Relaxed surfaces of CaPbB2O6 (R-3)

Miller indices refer to the conventional cell with roughly a = 5.0 Å, c = 16.4 Å. A slab's termination, or an adsorbate's site, needn't be the most stable one. Unless it was free, the lattice is the bulk crystal's, which may come from another functional.

A (10-14) slab with H2O added as an adsorbate (12 B, 6 Ca, 2 H, 37 O and 6 Pb atoms), relaxed in r2SCAN with the first 20 atoms held:
63
Lattice="4.9519 7.9276 0 -4.9519 7.9276 0 0 0 22.7848" pbc="T T F"
O 0.881 3.703 6.394
O -0.593 7.62 6.445
O 4.356 7.622 6.444
O 0.881 11.63 6.394
B 0.015 0.69 7.047
B 0.016 8.616 7.048
O -3.517 8.693 7.044
O 1.436 8.693 7.046
O -1.286 4.455 7.116
Ca -2.437 6.561 7.116
Ca 2.514 6.561 7.115
O -1.286 12.382 7.115
B 0.095 4.456 7.235
B 0.095 12.383 7.234
Pb -2.48 10.563 7.323
Pb 2.473 10.564 7.324
O -0.623 1.675 7.843
O -0.623 9.602 7.842
O 0.712 5.309 8.13
O 0.711 13.236 8.129
O 3.184 6.743 9.341
O -1.762 6.748 9.354
O -3.093 10.82 9.355
O 1.831 10.823 9.356
Ca 0.004 1.741 10.124
Pb -0.008 5.707 10.144
O -3.862 7.583 10.125
O 1.087 7.584 10.133
B 2.462 7.58 10.148
B -2.465 11.76 10.143
B 2.475 11.759 10.136
Pb -0.003 13.643 10.147
O -1.101 3.832 10.151
B -2.484 7.576 10.179
Ca -0.026 9.665 10.156
O -1.09 11.768 10.174
O 1.752 4.661 10.947
O 3.111 8.514 10.928
O 1.755 12.599 10.946
O -1.839 8.48 10.985
O -0.644 6.037 12.204
O -0.734 14.054 12.178
O 0.65 1.856 12.35
O 0.651 9.762 12.441
Pb 2.493 8.799 12.95
B -0.072 14.897 13.044
Ca 2.435 4.831 13.145
O -3.651 6.946 13.144
B -0.058 6.95 13.066
Pb -2.473 8.797 13.053
O -1.399 2.748 13.216
B 0.016 2.771 13.199
Ca -2.524 4.862 13.161
O 1.331 6.966 13.18
O -1.409 10.666 13.212
B 0.004 10.743 13.243
O -0.847 7.709 13.882
O 4.143 7.786 13.891
O 0.621 11.721 13.869
O 0.685 3.631 13.969
H 1.194 2.242 15.007
H -4.317 8.71 15.033
O -3.491 9.223 15.148

A (10-14) slab with H2O added as an adsorbate (12 B, 6 Ca, 2 H, 37 O and 6 Pb atoms), relaxed in r2SCAN with the first 20 atoms held:
63
Lattice="4.9519 7.9276 0 -4.9519 7.9276 0 0 0 22.7848" pbc="T T F"
O 0.881 3.703 6.394
O -0.593 7.62 6.445
O 4.356 7.622 6.444
O 0.881 11.63 6.394
B 0.015 0.69 7.047
B 0.016 8.616 7.048
O -3.517 8.693 7.044
O 1.436 8.693 7.046
O -1.286 4.455 7.116
Ca -2.437 6.561 7.116
Ca 2.514 6.561 7.115
O -1.286 12.382 7.115
B 0.095 4.456 7.235
B 0.095 12.383 7.234
Pb -2.48 10.563 7.323
Pb 2.473 10.564 7.324
O -0.623 1.675 7.843
O -0.623 9.602 7.842
O 0.712 5.309 8.13
O 0.711 13.236 8.129
O 3.177 6.754 9.335
O -1.762 6.775 9.375
O -3.077 10.799 9.361
O 1.808 10.818 9.354
Ca 0.006 1.746 10.128
O -1.116 3.828 10.122
Pb -0.018 5.702 10.143
O -3.865 7.593 10.141
O 1.077 7.582 10.141
B 2.452 7.589 10.143
B -2.459 11.755 10.136
B 2.46 11.756 10.124
Pb -0.003 13.656 10.131
B -2.488 7.578 10.229
Ca -0.064 9.655 10.174
O -1.085 11.782 10.158
O 1.751 4.653 10.935
O 3.101 8.53 10.915
O 1.75 12.606 10.935
O -1.846 8.442 11.076
O -0.603 5.934 12.228
O -0.739 14.076 12.154
O 0.648 1.906 12.349
O 0.684 9.774 12.444
Pb 2.479 8.787 12.937
B -0.082 14.923 13.027
Ca 2.517 4.846 13.079
B -0.03 6.886 13.067
O -1.393 10.687 13.082
B -0.033 2.726 13.192
O -1.41 2.782 13.218
Ca -2.562 4.89 13.154
O 1.361 6.923 13.151
O -3.671 6.951 13.152
Pb -2.46 8.794 13.169
B 0.001 10.772 13.211
O -0.811 7.641 13.875
O 4.126 7.826 13.852
O 0.593 11.752 13.857
O 0.683 3.572 14.074
H 1.167 2.901 14.659
O -3.125 9.415 15.099
H -3.82 8.793 15.353

A (10-14) slab with NH3 added as an adsorbate (12 B, 6 Ca, 3 H, 1 N, 36 O and 6 Pb atoms), relaxed in r2SCAN with the first 20 atoms held:
64
Lattice="4.9519 7.9276 0 -4.9519 7.9276 0 0 0 22.7848" pbc="T T F"
O 0.881 3.703 6.394
O -0.593 7.62 6.445
O 4.356 7.622 6.444
O 0.881 11.63 6.394
B 0.015 0.69 7.047
B 0.016 8.616 7.048
O -3.517 8.693 7.044
O 1.436 8.693 7.046
O -1.286 4.455 7.116
Ca -2.437 6.561 7.116
Ca 2.514 6.561 7.115
O -1.286 12.382 7.115
B 0.095 4.456 7.235
B 0.095 12.383 7.234
Pb -2.48 10.563 7.323
Pb 2.473 10.564 7.324
O -0.623 1.675 7.843
O -0.623 9.602 7.842
O 0.712 5.309 8.13
O 0.711 13.236 8.129
O -1.764 6.733 9.334
O 3.188 6.742 9.344
O -3.106 10.827 9.354
O 1.845 10.832 9.356
Ca -0.007 1.748 10.133
O -3.86 7.589 10.113
B -2.485 7.576 10.135
O 1.088 7.581 10.132
Ca 0.002 9.678 10.14
B -2.47 11.761 10.144
B 2.479 11.769 10.146
Pb 0.004 13.638 10.145
O -1.096 3.834 10.171
Pb -0.007 5.706 10.152
B 2.464 7.577 10.151
O -1.095 11.764 10.171
O -1.833 8.502 10.919
O 3.107 8.514 10.933
O 1.754 12.604 10.949
O 1.752 4.66 10.956
O -0.698 6.097 12.186
O -0.712 14.043 12.167
O 0.63 1.809 12.415
O 0.653 9.765 12.429
Pb -2.472 8.775 12.94
Pb 2.489 8.791 12.963
B -0.077 6.972 13.054
B -0.094 14.902 13.055
Ca 2.462 4.835 13.155
Ca -2.55 4.855 13.246
O -3.666 6.975 13.169
O 1.304 6.958 13.19
O -1.438 10.637 13.188
B -0.022 10.719 13.232
O -1.397 2.723 13.271
B 0.019 2.76 13.264
O 0.692 3.683 13.932
O 4.081 7.734 13.898
O -0.84 7.774 13.871
O 0.551 11.703 13.885
H -0.528 4.607 15.174
N -1.377 5.128 15.419
H -1.112 6.085 15.622
H -1.761 4.725 16.264

A (10-14) slab with NH3 added as an adsorbate (12 B, 6 Ca, 3 H, 1 N, 36 O and 6 Pb atoms), relaxed in r2SCAN with the first 20 atoms held:
64
Lattice="4.9519 7.9276 0 -4.9519 7.9276 0 0 0 22.7848" pbc="T T F"
O 0.881 3.703 6.394
O -0.593 7.62 6.445
O 4.356 7.622 6.444
O 0.881 11.63 6.394
B 0.015 0.69 7.047
B 0.016 8.616 7.048
O -3.517 8.693 7.044
O 1.436 8.693 7.046
O -1.286 4.455 7.116
Ca -2.437 6.561 7.116
Ca 2.514 6.561 7.115
O -1.286 12.382 7.115
B 0.095 4.456 7.235
B 0.095 12.383 7.234
Pb -2.48 10.563 7.323
Pb 2.473 10.564 7.324
O -0.623 1.675 7.843
O -0.623 9.602 7.842
O 0.712 5.309 8.13
O 0.711 13.236 8.129
O 3.176 6.753 9.332
O -1.761 6.792 9.384
O -3.074 10.788 9.361
O 1.807 10.815 9.355
Ca 0.005 1.752 10.135
O -1.118 3.834 10.119
Pb -0.02 5.708 10.141
O 1.079 7.586 10.139
B 2.455 7.59 10.14
B -2.459 11.753 10.127
O -1.086 11.783 10.144
B 2.457 11.756 10.123
Pb -0.005 13.657 10.13
O -3.868 7.597 10.151
B -2.493 7.582 10.246
Ca -0.07 9.655 10.178
O 1.748 4.653 10.92
O 3.109 8.526 10.912
O 1.747 12.605 10.933
O -1.852 8.439 11.106
O -0.588 5.931 12.232
O -0.742 14.06 12.154
O 0.652 1.918 12.358
O 0.698 9.774 12.435
Pb 2.491 8.791 12.933
B -0.079 14.91 13.022
Ca 2.499 4.843 13.057
Ca -2.552 4.888 13.148
O -3.671 6.937 13.143
B -0.018 6.879 13.079
O -1.363 10.707 13.069
B -0.03 2.74 13.199
O -1.408 2.787 13.219
O 1.373 6.925 13.156
Pb -2.462 8.799 13.186
B 0.027 10.773 13.214
O 4.132 7.82 13.845
O -0.805 7.619 13.895
O 0.641 11.715 13.899
O 0.679 3.584 14.083
H 1.181 2.909 14.687
N -3.098 9.444 15.183
H -3.746 8.726 15.5
H -2.268 9.373 15.765

A (10-14) slab with NH3 added as an adsorbate (12 B, 6 Ca, 3 H, 1 N, 36 O and 6 Pb atoms), relaxed in r2SCAN with the first 20 atoms held:
64
Lattice="4.9519 7.9276 0 -4.9519 7.9276 0 0 0 22.7848" pbc="T T F"
O 0.881 3.703 6.394
O -0.593 7.62 6.445
O 4.356 7.622 6.444
O 0.881 11.63 6.394
B 0.015 0.69 7.047
B 0.016 8.616 7.048
O -3.517 8.693 7.044
O 1.436 8.693 7.046
O -1.286 4.455 7.116
Ca -2.437 6.561 7.116
Ca 2.514 6.561 7.115
O -1.286 12.382 7.115
B 0.095 4.456 7.235
B 0.095 12.383 7.234
Pb -2.48 10.563 7.323
Pb 2.473 10.564 7.324
O -0.623 1.675 7.843
O -0.623 9.602 7.842
O 0.712 5.309 8.13
O 0.711 13.236 8.129
O 3.181 6.75 9.337
O -1.766 6.761 9.358
O -3.097 10.814 9.353
O 1.831 10.819 9.355
Ca 0.003 1.748 10.139
Pb -0.013 5.715 10.141
O -3.867 7.588 10.132
O 1.085 7.59 10.133
B 2.46 7.586 10.147
B -2.47 11.76 10.133
B 2.471 11.758 10.134
Pb -0.007 13.646 10.14
O -1.105 3.836 10.157
B -2.491 7.583 10.188
Ca -0.031 9.668 10.163
O -1.095 11.77 10.163
O 1.746 4.664 10.932
O 3.112 8.515 10.93
O 1.746 12.596 10.941
O -1.848 8.486 11
O -0.653 6.05 12.196
O -0.736 14.038 12.164
O 0.639 1.861 12.385
O 0.655 9.764 12.446
Pb 2.497 8.793 12.955
B -0.078 14.876 13.042
Ca 2.427 4.835 13.117
Ca -2.523 4.853 13.143
O -3.658 6.928 13.145
B -0.063 6.947 13.073
Pb -2.485 8.799 13.065
B 0.009 2.786 13.229
O 1.324 6.965 13.185
O -1.4 10.674 13.216
O -1.408 2.739 13.261
B 0.011 10.744 13.254
O -0.86 7.688 13.901
O 4.122 7.746 13.893
O 0.638 11.705 13.902
O 0.661 3.693 13.953
H 1.347 2.246 15.232
N -3.347 9.184 15.225
H -4.189 8.611 15.265
H -2.704 8.949 15.969

A (10-14) slab (12 B, 6 Ca, 36 O and 6 Pb atoms), relaxed in r2SCAN with the first 20 atoms held:
60
Lattice="4.9519 7.9276 0 -4.9519 7.9276 0 0 0 22.7848" pbc="T T F"
O 0.881 3.703 6.394
O -0.593 7.62 6.445
O 4.356 7.622 6.444
O 0.881 11.63 6.394
B 0.015 0.69 7.047
B 0.016 8.616 7.048
O -3.517 8.693 7.044
O 1.436 8.693 7.046
O -1.286 4.455 7.116
Ca -2.437 6.561 7.116
Ca 2.514 6.561 7.115
O -1.286 12.382 7.115
B 0.095 4.456 7.235
B 0.095 12.383 7.234
Pb -2.48 10.563 7.323
Pb 2.473 10.564 7.324
O -0.623 1.675 7.843
O -0.623 9.602 7.842
O 0.712 5.309 8.13
O 0.711 13.236 8.129
O -1.766 6.746 9.339
O 3.185 6.743 9.338
O -3.11 10.828 9.354
O 1.84 10.828 9.354
Ca -0.004 1.746 10.145
Pb -0.006 5.708 10.144
O -3.866 7.585 10.121
B -2.491 7.582 10.146
O 1.086 7.584 10.123
B 2.462 7.58 10.145
Ca -0.006 9.672 10.144
B -2.472 11.762 10.142
B 2.479 11.762 10.142
Pb -0.005 13.636 10.144
O -1.097 3.832 10.166
O -1.096 11.76 10.168
O -1.85 8.514 10.933
O 3.104 8.512 10.931
O 1.753 4.667 10.951
O 1.753 12.595 10.95
O -0.722 6.106 12.16
O -0.719 14.031 12.162
O 0.618 1.811 12.444
O 0.618 9.736 12.443
Pb -2.479 8.777 12.966
Pb 2.472 8.777 12.962
B -0.101 6.958 13.054
B -0.101 14.887 13.053
O -1.441 2.721 13.235
B -0.021 2.795 13.239
Ca 2.427 4.85 13.172
Ca -2.521 4.851 13.172
O -3.672 6.958 13.172
O 1.279 6.957 13.173
O -1.439 10.648 13.241
B -0.019 10.72 13.242
O 0.589 3.787 13.847
O 0.594 11.712 13.848
O -0.885 7.714 13.894
O 4.067 7.717 13.893
